Relaxed structures from a DFT study of an ordered monolayer of the thiol C18H38S (R-SH → RS* + H*, R = octadecyl, H* on a surface anion) on bare monoclinic HfO2(001)

They can include metastable forms, forms that only their symmetry keeps from distorting, and reference structures, such as a clean host or a free molecule. Many lattices were held, and may come from another functional. Learned potentials proposed many of the starting structures, and made any amorphous part.

A slab (18 C, 38 H, 8 Hf, 16 O and 1 S atoms), relaxed in rev-vdW-DF2 with the first 6 atoms held:
81
Lattice="5.0895 0 0 0 5.1842 0 0 0 54" pbc="T T F"
O 4.043 3.686 1
O 1.29 1.035 1.263
Hf 2.806 4.949 1.895
Hf 0.106 2.399 2.099
O 1.55 3.67 2.667
O 3.633 1.3 2.998
O 3.939 3.971 3.57
O 0.853 1.625 4.022
Hf 2.482 2.812 4.461
Hf 4.743 0.219 4.832
O 1.273 4.221 5.245
O 3.166 1.298 5.752
O 3.617 3.829 6.151
O 0.398 0.918 6.732
Hf 2.081 4.963 7.078
Hf 4.302 2.368 7.497
O 0.899 3.501 7.835
O 2.77 1.254 8.405
O 3.217 3.915 8.774
O 5.061 1.737 9.431
Hf 1.605 2.896 9.751
Hf 3.946 0.159 10.036
O 0.531 4.372 10.428
O 2.463 1.383 10.947
H 2.343 1.324 11.914
H 4.71 2.316 11.89
S 3.052 4.059 12.103
C 4.405 2.986 12.714
H 0.182 3.632 12.927
H 0.54 0.735 13.537
H 3.208 1.463 13.725
C 4.046 2.154 13.939
C 0.17 1.339 14.392
H 0.99 2.031 14.66
H 3.703 2.812 14.758
H 1.586 4.303 15.185
H 4.197 4.862 15.276
C 4.979 0.404 15.566
C 1.141 4.851 16.039
H 1.903 0.409 16.349
H 4.555 0.985 16.409
H 2.638 2.664 16.871
H 0.151 3.116 16.876
C 0.881 3.885 17.193
C 2.149 3.205 17.706
H 2.874 3.978 18.029
H 0.398 4.431 18.028
H 1.197 1.442 18.53
H 3.695 1.064 18.564
C 1.899 2.232 18.858
C 3.179 1.59 19.391
H 3.877 2.384 19.723
H 1.387 2.766 19.683
H 2.259 4.99 20.205
H 4.765 4.664 20.253
C 2.942 0.61 20.54
C 4.233 5.179 21.079
H 4.911 0.804 21.413
H 2.413 1.131 21.362
H 0.754 3.08 21.942
H 3.341 3.38 21.893
C 4.013 4.195 22.227
C 0.223 3.599 22.765
H 3.476 4.707 23.05
H 0.896 4.418 23.084
H 1.847 1.511 23.608
H 4.434 1.809 23.612
C 0.023 2.625 23.927
C 1.333 2.031 24.441
H 2.012 2.851 24.745
H 4.593 3.145 24.757
H 0.492 0.228 25.298
H 3.004 5.171 25.277
C 1.158 1.058 25.607
C 2.48 0.485 26.116
H 3.139 1.315 26.431
H 0.635 1.569 26.44
H 1.666 3.835 26.973
C 2.306 4.682 27.269
H 3.273 4.272 27.602
H 1.832 5.168 28.138

A slab (18 C, 38 H, 8 Hf, 16 O and 1 S atoms), relaxed in rev-vdW-DF2 with the first 6 atoms held:
81
Lattice="5.0895 0 0 0 5.1842 0 0 0 54" pbc="T T F"
O 4.043 3.686 1
O 1.29 1.035 1.263
Hf 2.806 4.949 1.895
Hf 0.106 2.399 2.099
O 1.55 3.67 2.667
O 3.633 1.3 2.998
O 3.94 3.969 3.572
O 0.85 1.631 4.024
Hf 2.483 2.814 4.462
Hf 4.747 0.22 4.831
O 1.283 4.234 5.233
O 3.165 1.298 5.761
O 3.616 3.824 6.157
O 0.395 0.912 6.726
Hf 2.084 4.964 7.078
Hf 4.288 2.352 7.496
O 0.904 3.48 7.79
O 2.758 1.245 8.418
O 3.232 3.922 8.809
O 0.008 1.686 9.4
Hf 1.593 2.871 9.682
Hf 3.957 0.171 10.108
O 0.578 4.364 10.415
O 2.71 1.671 10.989
H 3.013 2.228 11.764
S 3.449 4.249 12.347
H 1.342 0.233 12.407
C 1.97 4.952 13.176
H 1.396 4.107 13.59
H 3.014 1.536 13.887
H 0.54 1.967 13.986
C 2.319 0.766 14.274
C 1.058 1.444 14.816
H 2.858 0.255 15.094
H 0.346 0.674 15.169
H 2.072 3.19 15.606
H 4.682 3.665 15.609
C 1.338 2.434 15.946
C 0.077 3.133 16.453
H 1.825 1.903 16.788
H 4.435 2.372 16.787
H 3.67 0.143 17.292
H 1.068 4.883 17.259
C 0.346 4.113 17.594
C 4.174 4.793 18.122
H 0.846 3.577 18.426
H 3.455 4.023 18.462
H 0.067 1.367 18.919
H 2.668 1.79 18.974
C 4.446 0.59 19.262
C 3.182 1.259 19.801
H 4.958 0.058 20.088
H 2.472 0.482 20.144
H 4.154 3.024 20.597
H 1.664 3.43 20.651
C 3.448 2.243 20.94
C 2.178 2.9 21.477
H 3.964 1.714 21.767
H 1.474 2.115 21.814
H 3.123 4.674 22.289
H 0.63 5.045 22.337
C 2.429 3.879 22.624
C 1.147 4.513 23.161
H 2.95 3.353 23.448
H 0.451 3.714 23.483
H 2.07 1.1 24.002
H 4.664 1.457 24.005
C 1.373 0.3 24.32
C 0.079 0.925 24.837
H 4.471 0.122 25.144
H 1.882 4.954 25.15
H 0.963 2.709 25.688
H 3.549 3.008 25.682
C 0.281 1.895 26.001
C 4.065 2.498 26.517
H 0.797 1.373 26.831
H 3.389 1.683 26.836
H 4.933 4.309 27.371
C 4.269 3.48 27.67
H 3.315 3.919 28.004
H 4.731 2.982 28.538

A slab (18 C, 38 H, 8 Hf, 16 O and 1 S atoms), relaxed in rev-vdW-DF2 with the first 6 atoms held:
81
Lattice="5.0895 0 0 0 5.1842 0 0 0 54" pbc="T T F"
O 4.043 3.686 1
O 1.29 1.035 1.263
Hf 2.806 4.949 1.895
Hf 0.106 2.399 2.099
O 1.55 3.67 2.667
O 3.633 1.3 2.998
O 3.939 3.97 3.571
O 0.85 1.629 4.024
Hf 2.482 2.814 4.462
Hf 4.745 0.22 4.832
O 1.281 4.232 5.235
O 3.165 1.299 5.759
O 3.617 3.826 6.155
O 0.395 0.91 6.729
Hf 2.082 4.961 7.079
Hf 4.29 2.355 7.496
O 0.905 3.479 7.798
O 2.761 1.242 8.415
O 3.23 3.915 8.801
O 0.001 1.696 9.406
Hf 1.595 2.875 9.7
Hf 3.951 0.172 10.088
O 0.574 4.368 10.417
O 2.654 1.599 10.994
H 2.963 2.133 11.78
S 3.436 4.159 12.268
H 1.312 0.088 12.662
H 0.86 2.949 13.258
C 2.04 4.749 13.299
H 2.453 0.283 14.031
C 1.398 3.56 14.008
H 2.19 2.913 14.432
H 4.751 4.639 14.73
H 4.298 2.181 14.872
C 0.423 3.94 15.122
C 4.835 2.695 15.694
H 0.962 4.48 15.926
H 0.523 1.983 16.033
H 2.702 1.159 16.541
H 3.074 3.658 16.521
C 3.867 2.956 16.845
C 3.232 1.669 17.371
H 4.034 0.97 17.683
H 4.401 3.467 17.671
H 1.139 0.057 18.219
H 1.452 2.564 18.226
C 2.264 1.877 18.534
C 1.662 0.571 19.051
H 2.792 2.39 19.363
H 2.478 5.071 19.356
H 4.959 1.432 19.91
H 4.684 4.104 19.906
C 0.693 0.758 20.217
C 0.11 4.628 20.736
H 1.213 1.28 21.045
H 0.936 3.957 21.045
H 3.4 0.292 21.592
H 3.137 2.965 21.596
C 4.228 4.809 21.901
C 3.653 3.493 22.423
H 4.743 0.152 22.729
H 4.481 2.826 22.733
H 1.592 1.829 23.294
H 1.851 4.338 23.277
C 2.682 3.675 23.589
C 2.111 2.359 24.117
H 2.942 1.695 24.424
H 3.196 4.208 24.413
H 0.052 0.698 24.998
H 0.316 3.209 24.976
C 1.145 2.544 25.287
C 0.571 1.231 25.819
H 1.399 0.567 26.132
H 1.663 3.075 26.11
H 3.866 2.081 26.671
H 3.601 4.735 26.72
C 4.693 1.42 26.988
C 4.127 0.103 27.517
H 0.124 1.955 27.805
H 4.931 4.632 27.892
H 3.412 0.266 28.339

A slab (36 C, 76 H, 24 Hf, 48 O and 2 S atoms), relaxed in rev-vdW-DF2 with the first 18 atoms held:
186
Lattice="-10.179 5.1842 0 -5.0895 -5.1842 0 0 0 54" pbc="T T F"
O -11.226 -1.498 1
O -6.136 -1.498 1
O -11.226 3.686 1
O -13.978 1.035 1.263
O -8.889 1.035 1.263
O -3.799 1.035 1.263
Hf -12.462 -0.235 1.895
Hf -7.373 -0.235 1.895
Hf -2.283 -0.235 1.895
Hf -4.983 -2.785 2.099
Hf -10.072 2.399 2.099
Hf -4.983 2.399 2.099
O -8.629 -1.515 2.667
O -3.539 -1.515 2.667
O -8.629 3.67 2.667
O -6.546 -3.885 2.998
O -11.635 1.299 2.998
O -6.546 1.299 2.998
O -11.336 -1.226 3.592
O -6.243 -1.217 3.576
O -11.331 3.974 3.556
O -4.22 -3.58 3.988
O -9.312 1.606 4.011
O -4.224 1.587 4.006
Hf -2.6 -2.387 4.443
Hf -7.692 -2.4 4.457
Hf -7.701 2.804 4.483
Hf -5.435 -4.952 4.82
Hf -10.501 0.208 4.825
Hf -5.439 0.214 4.845
O -8.93 -1.033 5.28
O -3.856 -1.035 5.304
O -8.923 4.206 5.275
O -7.026 -3.918 5.733
O -12.072 1.277 5.7
O -7.015 1.274 5.757
O -1.462 -1.367 6.098
O -11.687 -1.379 6.219
O -6.563 -1.373 6.151
O -4.65 -4.163 6.671
O -9.75 0.925 6.701
O -4.679 0.95 6.73
Hf -8.126 -0.305 7.098
Hf -13.178 -0.159 7.064
Hf -2.991 -0.236 7.057
Hf -5.929 2.319 7.543
Hf -10.887 2.413 7.454
Hf -5.83 -2.746 7.556
O -9.411 -1.668 7.911
O -9.284 3.645 7.909
O -4.239 -1.53 8.038
O -12.514 1.398 8.264
O -7.408 -3.918 8.37
O -7.54 1.275 8.37
O -1.792 -1.251 8.654
O -6.996 -1.306 8.754
O -11.99 -1.206 9.021
O -5.019 -3.54 9.391
O -10.155 1.723 9.39
O -5.212 1.553 9.517
Hf -3.266 -2.55 9.62
Hf -8.518 -2.6 9.68
Hf -8.673 3.074 9.861
Hf -1.232 0.174 10.085
Hf -10.797 0.012 10.201
Hf -6.861 0.38 10.155
O -8.898 -0.735 10.457
O -12.54 1.143 10.822
O -9.814 4.366 10.751
O -7.492 -3.656 10.978
O -2.533 -1.233 11.076
O -7.779 1.806 11.083
H -3.24 -0.869 11.672
S -5.346 -0.832 11.734
H -12.588 1.235 11.799
H -4.816 -3.602 12.106
S -11.134 -0.411 12.613
H -6.948 -2.394 12.678
H -4.403 2.025 12.738
C -5.967 -2.018 12.991
C -4.966 -3.157 13.11
H -8.801 -0.844 13.112
H -9.203 4.633 13.113
H -3.983 -2.75 13.415
C -9.756 -1.166 13.558
C -9.855 -2.688 13.671
H -1.24 0.466 13.741
H -5.826 2.201 13.768
H -6.063 -1.467 13.94
H -3.477 0.047 13.981
C -5.371 -4.272 14.071
C -14.46 -0.155 14.131
H -8.408 2.41 14.082
H -13.509 0.321 14.434
H -9.83 -0.706 14.559
H -8.026 -2.851 14.844
H -10.607 3.371 14.771
H -4.994 0.052 14.884
C -3.952 0.421 14.909
C -3.974 1.949 14.867
H -5.55 -3.85 15.079
H -2.63 -1.99 15.106
C -8.535 2.84 15.096
C -9.664 3.869 15.072
H -7.473 0.256 15.189
H -7.582 3.354 15.331
H -9.513 -2.845 15.802
H -9.711 1.196 15.861
H -4.172 -2.13 15.963
C -3.151 -1.709 16.043
C -3.238 -0.183 16.118
H -11.972 1.057 16.15
C -8.769 1.723 16.108
H -9.831 4.254 16.099
H -2.217 0.236 16.198
C -7.626 0.715 16.187
H -6.548 -1.844 16.342
H -6.684 1.246 16.429
H -8.811 -0.912 16.974
H -3.765 0.114 17.047
H -13.506 0.864 17.008
C -12.494 1.305 17.096
H -8.926 2.168 17.112
C -2.43 -2.359 17.223
H -11.107 -1.122 17.212
C -7.872 -0.38 17.222
C -6.735 -1.392 17.336
H -11.596 3.259 17.319
H -5.67 -3.953 17.471
H -5.802 -0.867 17.614
H -7.949 -3.027 18.058
H -12.645 -1.312 18.064
H -2.961 -2.108 18.162
C -11.635 -0.866 18.153
H -8.044 0.088 18.212
C -7.017 -2.504 18.345
C -11.759 0.654 18.266
H -5.138 1.893 18.336
H -10.747 1.096 18.356
C -5.884 -3.519 18.468
H -9.912 4.281 18.587
H -4.957 -3 18.778
H -2.02 0.013 19.132
H -12.284 0.904 19.209
H -6.692 1.721 19.162
H -7.214 -2.055 19.339
C -10.902 -1.494 19.338
C -5.685 2.17 19.259
H -9.894 -1.047 19.422
H -4.289 -0.246 19.508
C -1.098 0.536 19.45
C -10.142 4.707 19.584
H -9.038 2.163 19.728
H -14.311 0.044 19.911
H -11.363 3.037 20.21
H -11.432 -1.226 20.273
H -5.865 -0.4 20.294
H -6.41 -4.217 20.446
C -4.857 0.042 20.414
C -4.977 1.565 20.472
H -3.968 2.009 20.569
C -10.457 3.571 20.556
H -3.518 -2.381 20.673
C -9.315 2.57 20.722
H -8.212 -0.002 20.838
H -8.415 3.096 21.097
H -10.551 0.89 21.273
H -5.527 1.853 21.39
H -5.087 -2.526 21.478
H -10.714 3.998 21.545
C -4.074 -2.09 21.587
C -4.185 -0.566 21.645
C -9.656 1.411 21.659
H -3.174 -0.13 21.764
C -8.512 0.41 21.816
H -12.91 0.638 21.84
H -7.623 0.888 22.26
H -8.797 -0.438 22.46
H -4.753 -0.276 22.55
H -9.939 1.814 22.649
H -14.475 0.5 22.674
C -13.473 0.956 22.734
C -3.388 -2.704 22.807
H -2.374 -2.274 22.906
H -12.963 0.536 23.615
H -3.937 -2.409 23.719

A slab (36 C, 76 H, 24 Hf, 48 O and 2 S atoms), relaxed in rev-vdW-DF2 with the first 18 atoms held:
186
Lattice="-10.179 5.1842 0 -5.0895 -5.1842 0 0 0 54" pbc="T T F"
O -11.226 -1.498 1
O -6.136 -1.498 1
O -11.226 3.686 1
O -13.978 1.035 1.263
O -8.889 1.035 1.263
O -3.799 1.035 1.263
Hf -12.462 -0.235 1.895
Hf -7.373 -0.235 1.895
Hf -2.283 -0.235 1.895
Hf -4.983 -2.785 2.099
Hf -10.072 2.399 2.099
Hf -4.983 2.399 2.099
O -8.629 -1.515 2.667
O -3.539 -1.515 2.667
O -8.629 3.67 2.667
O -6.546 -3.885 2.998
O -11.635 1.299 2.998
O -6.546 1.299 2.998
O -11.331 -1.207 3.56
O -6.242 -1.23 3.584
O -11.332 3.968 3.581
O -4.227 -3.591 4.017
O -9.323 1.613 4.002
O -4.215 1.606 4.003
Hf -7.693 2.801 4.444
Hf -7.697 -2.382 4.473
Hf -2.598 -2.403 4.464
Hf -10.536 0.234 4.835
Hf -5.405 0.207 4.807
Hf -5.43 -4.976 4.852
O -8.924 -0.979 5.263
O -3.824 -1.022 5.271
O -8.935 4.165 5.303
O -6.977 1.266 5.658
O -7.019 -3.915 5.765
O -12.127 1.273 5.767
O -11.65 -1.361 6.106
O -6.586 -1.389 6.204
O -1.469 -1.379 6.163
O -4.654 0.919 6.688
O -9.76 0.998 6.696
O -4.699 -4.257 6.756
Hf -8.073 -0.157 7.04
Hf -13.187 -0.253 7.094
Hf -3.025 -0.29 7.087
Hf -5.777 2.422 7.434
Hf -5.952 -2.871 7.538
Hf -10.933 2.427 7.576
O -4.283 -1.719 7.857
O -9.272 -1.523 7.901
O -9.318 3.594 8.002
O -7.414 1.419 8.166
O -7.552 -3.904 8.376
O -12.534 1.255 8.456
O -11.936 -1.262 8.68
O -1.884 -1.297 8.774
O -6.916 -1.193 9.013
O -5.063 1.754 9.369
O -5.227 -3.599 9.533
O -10.151 1.658 9.464
Hf -3.518 -2.483 9.633
Hf -8.326 2.531 9.649
Hf -8.692 -2.094 9.847
Hf -11.441 0.147 10.099
Hf -1.813 0.395 10.182
Hf -5.894 0.152 10.26
O -3.829 -0.66 10.373
O -9.902 -0.853 10.773
O -7.495 1.167 10.772
O -13.042 -1.005 10.921
O -7.746 -3.311 11.085
O -12.515 1.714 11.105
H -13.754 -0.769 11.571
H -12.028 2.365 11.691
S -10.852 4.178 11.993
S -5.612 -0.368 12.648
H -7.003 2.259 12.734
H -4.74 -3.562 12.854
H -7.989 -0.047 13.035
H -1.88 0.531 13.437
C -0.916 0.005 13.528
H -10.908 -0.904 13.641
C -7.078 0.277 13.561
C -7.072 1.795 13.729
C -4.862 -4.197 13.752
H -14.09 0.433 13.885
H -8.056 2.096 14.138
H -3.777 -1.755 14.266
H -4.983 2.032 14.257
H -0.996 -0.717 14.356
H -7.057 -0.225 14.544
C -5.973 2.363 14.624
C -11.114 -1.292 14.66
H -10.07 1.282 14.684
H -6.066 -2.738 14.773
H -12.144 -0.967 14.91
C -5.126 -3.292 14.956
C -4.003 -2.283 15.211
H -9.106 -0.952 15.386
H -3.078 -2.815 15.508
H -3.284 0.419 15.471
C -10.14 -0.657 15.648
C -10.239 0.868 15.699
H -6.078 1.963 15.651
H -9.173 3.456 15.751
H -5.295 -3.905 15.861
H -5.363 -0.816 16.018
H -11.272 1.158 15.974
C -4.38 -1.255 16.278
C -3.368 -0.121 16.434
H -8.225 1.208 16.413
H -2.362 -0.541 16.64
H -7.81 -2.6 16.699
H -10.325 -1.067 16.66
C -9.257 1.501 16.683
H -13.32 0.399 16.832
C -9.343 3.026 16.758
H -10.369 3.326 17.048
H -4.525 -1.764 17.251
H -4.757 1.26 17.349
C -3.739 0.868 17.539
H -7.316 3.319 17.452
C -7.855 -3.144 17.663
H -9.433 1.08 17.692
C -8.34 3.626 17.743
H -6.831 -3.532 17.837
C -13.493 -0.036 17.836
H -12.395 2.512 17.911
H -7.172 -0.46 17.954
H -14.516 0.273 18.128
H -11.464 0.25 18.533
H -3.798 0.334 18.506
H -9.236 -1.769 18.604
H -8.511 3.19 18.747
C -8.217 -2.168 18.781
C -12.489 0.555 18.824
C -7.235 -1.004 18.916
C -12.56 2.078 18.916
H -1.298 -0.546 18.975
H -6.219 -1.404 19.103
H -3.407 -2.806 19.209
H -6.49 1.656 19.241
H -10.532 2.384 19.608
H -8.272 -2.715 19.742
H -12.66 0.118 19.827
H -8.61 0.394 19.83
C -11.558 2.683 19.899
C -1.463 -0.977 19.982
C -7.604 -0.026 20.031
H -5.532 -3.583 20.056
C -6.604 1.117 20.202
H -2.49 -0.684 20.272
H -5.605 0.698 20.434
H -10.865 -1.452 20.56
H -9.618 4.541 20.664
H -11.726 2.253 20.905
H -7.697 -0.578 20.986
C -0.468 -0.364 20.965
H -7.984 2.556 21.04
C -5.659 -4.026 21.064
H -4.599 -1.427 21.116
C -7.003 2.107 21.296
H -6.679 -3.746 21.391
C -11.069 -1.964 21.52
H -13.797 1.486 21.679
H -10.105 -2.411 21.834
H -10.191 0.635 21.863
C -4.632 -3.413 22.016
H -10.802 4.379 21.968
C -4.73 -1.89 22.108
H -12.461 -0.467 22.22
H -7.164 1.56 22.245
H -5.717 -1.577 22.489
C -11.515 -0.933 22.557
H -3.961 -1.472 22.778
C -10.478 0.159 22.821
H -4.753 -3.858 23.02
H -9.552 -0.303 23.215
H -9.537 2.781 23.198
H -11.851 1.735 23.368
H -11.756 -1.446 23.508
C -10.96 1.236 23.794
C -9.888 2.278 24.114
H -9.01 1.809 24.587
H -11.302 0.754 24.729
H -10.266 3.053 24.8

A slab (36 C, 76 H, 24 Hf, 48 O and 2 S atoms), relaxed in rev-vdW-DF2 with the first 18 atoms held:
186
Lattice="-10.179 5.1842 0 -5.0895 -5.1842 0 0 0 54" pbc="T T F"
O -11.226 -1.498 1
O -6.136 -1.498 1
O -11.226 3.686 1
O -13.978 1.035 1.263
O -8.889 1.035 1.263
O -3.799 1.035 1.263
Hf -12.462 -0.235 1.895
Hf -7.373 -0.235 1.895
Hf -2.283 -0.235 1.895
Hf -4.983 -2.785 2.099
Hf -10.072 2.399 2.099
Hf -4.983 2.399 2.099
O -8.629 -1.515 2.667
O -3.539 -1.515 2.667
O -8.629 3.67 2.667
O -6.546 -3.885 2.998
O -11.635 1.299 2.998
O -6.546 1.299 2.998
O -11.332 -1.208 3.568
O -6.248 -1.224 3.575
O -11.336 3.964 3.592
O -4.216 -3.595 3.999
O -9.317 1.605 4.008
O -4.22 1.605 3.99
Hf -7.707 -2.376 4.461
Hf -2.606 -2.395 4.471
Hf -7.694 2.803 4.461
Hf -5.423 -4.968 4.837
Hf -10.533 0.227 4.843
Hf -5.428 0.224 4.807
O -8.936 -0.994 5.291
O -3.842 -1.016 5.266
O -8.942 4.159 5.306
O -6.999 -3.895 5.726
O -6.993 1.279 5.711
O -12.107 1.284 5.762
O -11.652 -1.356 6.121
O -6.58 -1.361 6.171
O -1.488 -1.364 6.206
O -4.634 0.965 6.646
O -4.66 -4.211 6.703
O -9.75 1.007 6.726
Hf -3.044 -0.255 7.078
Hf -13.184 -0.242 7.092
Hf -8.089 -0.202 7.085
Hf -5.913 -2.831 7.467
Hf -5.781 2.404 7.484
Hf -10.936 2.408 7.578
O -4.281 -1.652 7.895
O -9.309 -1.538 7.951
O -9.372 3.652 8.009
O -7.441 -3.914 8.311
O -7.385 1.318 8.314
O -12.508 1.259 8.438
O -11.979 -1.28 8.67
O -1.953 -1.267 8.886
O -6.978 -1.224 8.884
O -5.006 1.659 9.323
O -5.12 -3.624 9.451
O -10.143 1.679 9.489
Hf -3.558 -2.38 9.73
Hf -8.341 2.62 9.67
Hf -8.652 -2.174 9.913
Hf -11.467 0.178 10.07
Hf -1.512 0.384 10.07
Hf -6.121 0.172 10.166
O -4.431 -0.913 10.614
O -10.002 -0.94 10.697
O -13.188 -0.817 10.818
O -7.863 -3.713 10.948
O -7.29 1.592 10.921
O -12.508 1.754 11.122
H -13.866 -0.597 11.505
H -12.035 2.381 11.739
S -7.143 -1.177 12.098
S -10.892 4.189 12.063
H -5.152 -3.281 12.517
H -8.8 1.425 12.555
H -9.367 -1.021 12.961
C -8.42 -0.569 13.293
H -7.441 3.564 13.308
H -2.008 0.58 13.364
C -5.056 -3.86 13.457
C -0.983 0.19 13.456
H -14.206 0.918 13.486
C -8.596 0.925 13.512
H -4.467 -1.153 13.673
H -6.481 1.374 13.689
H -9.501 1.052 14.135
H -8.127 -1.054 14.241
C -7.426 1.608 14.217
C -7.599 3.125 14.312
H -0.915 -0.408 14.379
H -11.633 0.544 14.369
C -5.287 -2.909 14.63
H -6.334 -2.557 14.594
C -4.357 -1.695 14.632
H -8.646 3.36 14.59
H -3.302 -2.031 14.686
H -3.873 1.06 14.92
H -10.7 -1.671 15.081
H -7.328 1.183 15.237
C -11.748 -1.399 15.318
C -11.875 0.124 15.367
H -10.709 2.653 15.406
H -5.179 -3.462 15.583
H -12.928 0.404 15.561
H -5.723 -0.439 15.732
C -4.665 -0.754 15.799
H -2.713 0.173 15.921
C -3.775 0.485 15.863
H -8.303 -2.003 16.205
H -9.935 0.422 16.28
H -6.858 3.372 16.328
C -10.978 0.767 16.424
C -11.005 2.294 16.412
H -9.72 4.78 16.441
H -12.042 2.651 16.567
H -4.578 -1.312 16.752
C -4.094 1.395 17.05
H -5.143 1.739 16.977
H -7.206 -2.928 17.234
C -8.255 -2.58 17.15
H -9.058 2.535 17.322
H -11.278 0.403 17.427
C -10.071 4.442 17.435
H -3.682 -3.459 17.488
H -0.926 -0.355 17.54
H -7.665 0.12 17.468
C -10.09 2.916 17.465
H -4.033 0.809 17.987
H -9.618 -1.29 18.227
C -8.575 -1.651 18.32
H -13.249 -0.527 18.423
C -7.629 -0.454 18.416
C -4.056 -3.786 18.477
H -2.743 -1.32 18.546
H -6.585 -0.817 18.504
C -14.278 -0.128 18.52
H -10.403 2.572 18.471
H -5.087 -3.386 18.556
H -6.99 2.239 18.756
H -8.538 -2.224 19.266
C -3.137 -1.645 19.529
H -8.98 0.856 19.481
H -12.339 1.608 19.495
H -9.548 4.727 19.514
C -3.189 -3.171 19.574
H -4.166 -1.24 19.591
C -7.944 0.478 19.584
H -1.88 0.825 19.62
C -6.982 1.66 19.702
H -5.946 1.283 19.813
H -11.414 -0.845 20.057
H -7.926 -0.099 20.528
H -3.564 -3.494 20.564
C -2.286 -1.039 20.643
C -2.234 0.487 20.614
H -11.436 3.74 20.575
H -6.05 -2.205 20.676
H -3.261 0.89 20.722
H -8.346 2.974 20.745
C -7.314 2.592 20.867
C -11.44 -1.414 21.007
H -10.411 -1.796 21.156
H -10.757 1.256 21.357
H -5.402 -4.501 21.582
H -2.677 -1.373 21.624
C -6.426 -4.097 21.698
C -6.386 -2.57 21.661
H -7.386 -2.145 21.846
H -7.318 2.01 21.809
H -12.823 -0.07 21.987
C -11.802 -0.467 22.152
C -10.825 0.698 22.312
H -5.701 -2.16 22.422
H -9.809 0.301 22.501
H -1.685 0.745 22.69
H -10.112 3.394 22.673
H -11.848 -1.038 23.099
H -12.214 2.075 23.227
C -11.207 1.666 23.433
C -10.208 2.809 23.602
H -9.206 2.423 23.851
H -11.295 1.106 24.382
H -10.51 3.501 24.404
